Relaxed structures: Fm-3m Co2MnSi(110) on P21/c Pb2O3(100)

2 cells of Co2MnSi(110) on 1 of Pb2O3(100), with [001] along [010]; the film is strained by +1.5% and −0.7% in the plane and −0.4% along its normal. The learned potential PET-MAD placed the film on the substrate, for up to three pairs of terminations. DFT then relaxed up to 6 Å on each side of the interface, with the rest of the substrate held and the rest of the film rigid, and the same atoms of each slab alone.

The interface (24 Co, 12 Mn, 48 O, 32 Pb and 12 Si atoms), relaxed in r2SCAN+rVV10:
128
Lattice="5.6587 0 0 0 7.8235 0 0 0 51.84" pbc="T T F"
Pb 4.217 3.003 6.556
Pb 4.272 6.915 6.555
O 0.538 3.888 6.67
O 2.291 7.802 6.666
O 5.07 1.151 7.769
O 3.422 5.063 7.769
Pb 1.425 0.432 8.451
Pb 1.407 4.344 8.452
O 2.553 2.39 8.613
O 0.28 6.3 8.619
O 5.293 3.634 9.696
O 3.198 7.547 9.695
Pb 4.268 1.659 9.79
Pb 4.219 5.57 9.79
O 0.564 0.9 10.403
O 2.264 4.809 10.404
O 3.547 2.048 11.732
O 4.94 5.96 11.732
Pb 1.359 2.694 11.861
Pb 1.47 6.606 11.861
Pb 4.188 0.368 13.408
Pb 4.3 4.28 13.408
O 0.718 1.014 13.537
O 2.111 4.926 13.537
O 3.346 2.185 14.781
O 5.142 6.097 14.781
Pb 1.439 1.354 15.493
Pb 1.39 5.266 15.493
O 0.381 3.303 15.649
O 2.448 7.215 15.649
O 5.278 0.712 16.579
O 3.211 4.623 16.579
Pb 4.219 2.66 16.735
Pb 4.269 6.572 16.735
O 2.313 1.829 17.447
O 0.516 5.741 17.447
O 4.94 3 18.691
O 3.547 6.912 18.691
Pb 1.47 3.647 18.82
Pb 1.359 7.558 18.82
Pb 4.3 1.32 20.367
Pb 4.188 5.232 20.367
O 2.111 1.966 20.496
O 0.718 5.878 20.496
O 5.142 3.138 21.74
O 3.346 7.049 21.74
Pb 1.39 2.307 22.452
Pb 1.439 6.218 22.452
O 0.381 0.343 22.608
O 2.448 4.255 22.608
O 3.211 1.664 23.538
O 5.278 5.576 23.538
Pb 4.269 3.613 23.694
Pb 4.219 7.524 23.694
O 0.516 2.781 24.406
O 2.313 6.693 24.406
O 4.94 0.041 25.65
O 3.547 3.953 25.65
Pb 1.47 0.687 25.779
Pb 1.359 4.599 25.779
Pb 4.188 2.272 27.326
Pb 4.3 6.184 27.326
O 0.718 2.919 27.454
O 2.111 6.83 27.454
O 4.954 0.111 28.865
O 3.492 3.96 28.878
Pb 1.498 3.395 29.334
O 0.375 5.226 29.323
Pb 1.27 7.214 29.349
O 2.176 1.345 29.85
O 5.503 2.505 30.582
O 2.932 6.433 30.572
Pb 4.135 0.602 30.934
Pb 4.45 4.577 30.89
O 2.063 3.876 31.493
O 0.476 7.295 31.454
Pb 1.313 1.848 32.162
Pb 1.821 5.896 32.434
O 4.364 2.118 34.086
O 4.412 6.024 34.108
Mn 4.368 0.131 34.809
Mn 4.374 4.072 34.804
Co 2.762 6.016 35.147
Co 0.242 2.099 35.219
Co 2.852 2.1 35.236
Co 0.26 6.015 35.241
Si 1.54 0.164 35.377
Si 1.535 4.033 35.365
Co 3.018 0.14 37.15
Co 3.015 4.057 37.143
Co 0.072 0.142 37.154
Mn 1.542 2.099 37.194
Si 4.374 2.098 37.222
Co 0.074 4.055 37.153
Mn 1.554 6.01 37.191
Si 4.372 6.01 37.203
Si 1.543 0.142 39.135
Co 0.136 2.1 39.146
Co 2.949 2.099 39.145
Si 1.544 4.056 39.134
Mn 4.372 4.056 39.15
Co 0.138 6.011 39.141
Co 2.956 6.011 39.146
Mn 4.373 0.143 39.152
Co 0.128 0.146 41.109
Co 2.958 0.146 41.109
Mn 1.543 2.102 41.109
Si 4.372 2.102 41.109
Co 0.128 4.058 41.109
Co 2.958 4.058 41.109
Mn 1.543 6.013 41.109
Si 4.372 6.013 41.109
Si 1.543 0.146 43.07
Mn 4.372 0.146 43.07
Co 0.128 2.102 43.07
Co 2.958 2.102 43.07
Si 1.543 4.058 43.07
Mn 4.372 4.058 43.07
Co 0.128 6.013 43.07
Co 2.958 6.013 43.07
Co 0.128 0.146 45.032
Co 2.958 0.146 45.032
Mn 1.543 2.102 45.032
Si 4.372 2.102 45.032
Co 0.128 4.058 45.032
Co 2.958 4.058 45.032
Mn 1.543 6.013 45.032
Si 4.372 6.013 45.032

The strained slab of Fm-3m Co2MnSi(110) alone (24 Co, 12 Mn and 12 Si atoms), relaxed in r2SCAN+rVV10:
48
Lattice="5.6587 0 0 0 7.8235 0 0 0 23.04" pbc="T T F"
Mn 4.279 0.668 6.546
Mn 4.279 4.58 6.546
Co 0.12 2.624 6.635
Co 2.779 2.624 6.635
Co 0.12 6.536 6.635
Co 2.779 6.536 6.635
Si 1.449 0.668 6.709
Si 1.449 4.58 6.709
Si 4.279 2.624 8.53
Si 4.279 6.536 8.53
Co 0.016 0.668 8.593
Co 2.883 0.668 8.593
Mn 1.45 2.624 8.598
Co 0.016 4.58 8.593
Co 2.883 4.58 8.593
Mn 1.45 6.536 8.598
Si 1.449 0.668 10.537
Mn 4.279 0.668 10.549
Co 0.03 2.624 10.54
Co 2.869 2.624 10.54
Si 1.449 4.58 10.537
Mn 4.279 4.58 10.549
Co 0.03 6.536 10.54
Co 2.869 6.536 10.54
Co 0.035 0.668 12.501
Co 2.864 0.668 12.501
Mn 1.45 2.624 12.501
Si 4.279 2.624 12.501
Co 0.035 4.58 12.501
Co 2.864 4.58 12.501
Mn 1.45 6.536 12.501
Si 4.279 6.536 12.501
Si 1.45 0.668 14.462
Mn 4.279 0.668 14.462
Co 0.035 2.624 14.462
Co 2.864 2.624 14.462
Si 1.45 4.58 14.462
Mn 4.279 4.58 14.462
Co 0.035 6.536 14.462
Co 2.864 6.536 14.462
Co 0.035 0.668 16.424
Co 2.864 0.668 16.424
Mn 1.45 2.624 16.424
Si 4.279 2.624 16.424
Co 0.035 4.58 16.424
Co 2.864 4.58 16.424
Mn 1.45 6.536 16.424
Si 4.279 6.536 16.424
